Relaxed crystal structures

Sr3Al3N5 (P-1), relaxed in r2SCAN+rVV10:
{"group": "P-1", "cell": {"a": 5.714, "b": 7.234, "c": 8.547, "alpha": 108.92, "beta": 102.84, "gamma": 96.1}, "sites": [["Sr", "2i", 0.1644, 0.1548, 0.2082], ["Sr", "2i", 0.1701, 0.3579, 0.8791], ["Sr", "2i", 0.3101, 0.9225, 0.6077], ["Al", "2i", 0.2008, 0.4614, 0.5759], ["Al", "2i", 0.3882, 0.6148, 0.291], ["Al", "2i", 0.4097, 0.8179, 0.9734], ["N", "2i", 0.1231, 0.5512, 0.3864], ["N", "2i", 0.2703, 0.0194, 0.9104], ["N", "2i", 0.2799, 0.721, 0.1215], ["N", "2i", 0.3246, 0.2244, 0.5314], ["N", "2i", 0.4498, 0.6079, 0.7826]]}

GaAl2N3 (Cm), relaxed in r2SCAN+rVV10:
{"group": "Cm", "cell": {"a": 11.459, "b": 3.127, "c": 7.403, "beta": 104.81}, "sites": [["Ga", "2a", 0, 0, 0], ["Ga", "2a", 0.3325, 0, 0.6642], ["Al", "2a", 0.0557, 0, 0.6086], ["Al", "2a", 0.3866, 0, 0.2773], ["Al", "2a", 0.6655, 0, 0.3325], ["Al", "2a", 0.7208, 0, 0.945], ["N", "2a", 0.1281, 0, 0.8692], ["N", "2a", 0.1785, 0, 0.4786], ["N", "2a", 0.4621, 0, 0.5368], ["N", "2a", 0.5144, 0, 0.1574], ["N", "2a", 0.7913, 0, 0.2067], ["N", "2a", 0.8451, 0, 0.8203]]}

GaAl3N4 (Pm), relaxed in r2SCAN+rVV10:
{"group": "Pm", "cell": {"a": 5.031, "b": 3.121, "c": 5.403, "beta": 90.04}, "sites": [["Ga", "1a", 0, 0, 0], ["Al", "1a", 0.4984, 0, 0.3346], ["Al", "1b", 0.4987, 0.5, 0.8313], ["Al", "1b", 0.9992, 0.5, 0.4989], ["N", "1a", 0.3887, 0, 0.9999], ["N", "1a", 0.8761, 0, 0.3402], ["N", "1b", 0.3768, 0.5, 0.499], ["N", "1b", 0.8741, 0.5, 0.8256]]}
